Relaxed structures from a DFT study of EtSH adsorbed on bare β-Mo2N(001)

They can include metastable forms and reference structures, such as a clean host or a free molecule. Learned potentials proposed many of the starting structures, and made any amorphous part.

A slab (C2H6Mo64N32S), relaxed in vdW-DF2 with the first 48 atoms held:
105
Lattice="12.3616 0 0 0 12.3616 0 0 0 27.7803" pbc="T T F"
Mo 3.091 0 5.144
Mo 9.271 0 5.144
Mo 0 3.091 5.144
Mo 6.181 3.091 5.144
Mo 3.091 6.181 5.144
Mo 9.271 6.181 5.144
Mo 0 9.271 5.144
Mo 6.181 9.271 5.144
N 4.635 1.545 5.259
N 10.817 1.545 5.259
N 1.545 4.635 5.259
N 7.726 4.635 5.259
N 4.635 7.726 5.259
N 10.817 7.726 5.259
N 1.545 10.817 5.259
N 7.726 10.817 5.259
Mo 0 0 5.372
Mo 6.181 0 5.372
Mo 3.091 3.091 5.372
Mo 9.271 3.091 5.372
Mo 0 6.181 5.372
Mo 6.181 6.181 5.372
Mo 3.091 9.271 5.372
Mo 9.271 9.271 5.372
Mo 1.545 1.545 7.177
Mo 7.726 1.545 7.177
Mo 4.635 4.635 7.177
Mo 10.817 4.635 7.177
Mo 1.545 7.726 7.177
Mo 7.726 7.726 7.177
Mo 4.635 10.817 7.177
Mo 10.817 10.817 7.177
N 3.091 0 7.29
N 9.271 0 7.29
N 0 3.091 7.29
N 6.181 3.091 7.29
N 3.091 6.181 7.29
N 9.271 6.181 7.29
N 0 9.271 7.29
N 6.181 9.271 7.29
Mo 4.635 1.545 7.404
Mo 10.817 1.545 7.404
Mo 1.545 4.635 7.404
Mo 7.726 4.635 7.404
Mo 4.635 7.726 7.404
Mo 10.817 7.726 7.404
Mo 1.545 10.817 7.404
Mo 7.726 10.817 7.404
N 7.725 1.541 9.345
N 1.546 1.561 9.339
N 4.632 4.635 9.345
N 4.651 10.817 9.338
Mo 6.177 0.007 9.412
Mo 3.098 3.086 9.408
N 10.808 4.633 9.366
N 1.55 7.738 9.37
N 7.723 7.718 9.367
N 10.828 10.821 9.37
Mo 0.021 0.018 9.481
Mo 6.234 3.144 9.547
Mo 9.256 3.085 9.463
Mo 6.175 6.166 9.464
Mo 12.351 6.187 9.461
Mo 3.108 9.291 9.479
Mo 9.276 9.261 9.46
Mo 0.004 3.082 9.617
Mo 3.088 6.184 9.613
Mo 9.276 6.186 9.624
Mo 6.174 9.277 9.618
Mo 12.343 9.253 9.619
Mo 3.068 12.338 9.55
Mo 9.275 12.359 9.614
Mo 10.81 1.54 11.329
Mo 1.565 4.633 11.318
Mo 7.739 4.647 11.332
Mo 4.628 7.719 11.329
Mo 10.821 7.731 11.321
Mo 1.544 10.812 11.327
Mo 7.725 10.835 11.319
Mo 1.569 1.385 11.432
Mo 4.585 1.497 11.355
Mo 7.755 1.624 11.4
Mo 10.863 4.628 11.412
Mo 4.718 4.67 11.401
Mo 1.52 7.653 11.415
Mo 7.719 7.771 11.412
Mo 4.485 10.845 11.429
Mo 10.746 10.792 11.415
N 3.051 3.143 11.551
N 6.233 12.322 11.559
H 6.082 2.996 11.68
N 9.309 3.127 11.705
N 6.219 6.22 11.708
N 12.336 6.177 11.723
N 3.049 9.192 11.68
N 9.268 9.246 11.722
N 12.28 12.317 11.684
S 3.228 0.149 13.116
H 4.054 2.56 14.795
C 3.462 0.476 14.982
H 2.316 2.325 15.03
H 4.458 0.099 15.214
C 3.305 1.958 15.316
H 2.715 12.219 15.48
H 3.429 2.112 16.392
